Crystal record: Li4Zn2SiGeS8 (C2)

Li4Zn2SiGeS8 was built from Li2ZnSiS4 (I-4; itself a constructed crystal) by replacing 50% of the Si by Ge in an ordered pattern.

How was it computed?
PBEsol: plane-wave DFT (VASP), gave the structure
HSE06: hybrid DFT (VASP), at the PBEsol geometry
SevenNet-l3i5: machine-learned potential, relaxed for itself

Computing times, on virtual CPUs of a shared AMD EPYC server
Method | k-points | One run
PBEsol (VASP) | 4×4×3 | 3.9 min on 2 CPUs
r2SCAN (VASP) | 4×4×3 | 5.5 min on 4 CPUs
HSE06 (VASP) | 2×2×2 | 4.2 min on 6 CPUs
DD-RSH-CAM (VASP) | 2×2×2 | 5.2 min on 6 CPUs
SevenNet-l3i5 | n/a | 1.1 s on 1 CPU
One run is the wall time to compute the 16-atom cell from scratch, at fixed geometry with those k-points, plus any analysis of its bands, orbitals and charges, which differs between methods. One run of DD-RSH-CAM (VASP) leaves out the run for its permittivity.

The formation energy's elemental references include the S8 molecule. Optical values are for the mean permittivity over polarisations, from direct transitions, broadened by 0.1 eV or more, and lack excitons, local fields and phonons. They have a k-mesh of their own (6×6×4), which can leave them a few per cent off. For HSE06 they come from the transitions of PBEsol, all moved by the difference between the direct gaps, which can jump by a few tenths of an eV where that gap changes its k-point or its bands. The onset of absorption is not the band gap. In tests on known crystals, it was typically 23% too low in PBEsol and 8% too low in r2SCAN, but 9% too high with the hybrid HSE06.

What does the calculation predict?
Property | Method and value
Band gap (eV) | PBEsol gives 2.83, HSE06 gives 4.05
Formation energy (eV/atom) | PBEsol gives −0.971, SevenNet-l3i5 gives −0.963
Volume per atom (Å³) | PBEsol gives 19.36, SevenNet-l3i5 gives 20.17
Onset of strong absorption (10 per μm), in eV | PBEsol gives 3.34, HSE06 gives 4.47

In PBEsol the gap is direct in this ordered cell; the valence edge is mainly S p; the conduction edge is mainly S p and Ge s.

What is known of its stability?
At 0 K, SevenNet-l3i5 finds no imaginary vibration in a supercell of 64 atoms.

Where are the atoms?
{"space_group": "C2 (No. 5)", "abc_angstrom": [7.845, 10.065, 7.845], "angles": [90, 90.01, 90], "sites": [["Li", "4c", 0.2511, 0.2501, 0.2469], ["Li", "2b", 0, 0.5019, 0.5], ["Li", "2a", 0, 0.9979, 0], ["Ge", "2b", 0, 0.9988, 0.5], ["Si", "2a", 0, 0.5013, 0], ["S", "4c", 0.0036, 0.123, 0.7343], ["S", "4c", 0.0063, 0.6212, 0.2248], ["S", "4c", 0.2661, 0.3742, 0.5049], ["S", "4c", 0.2749, 0.8816, 0.0051], ["Zn", "4c", 0.2516, 0.75, 0.2471]]}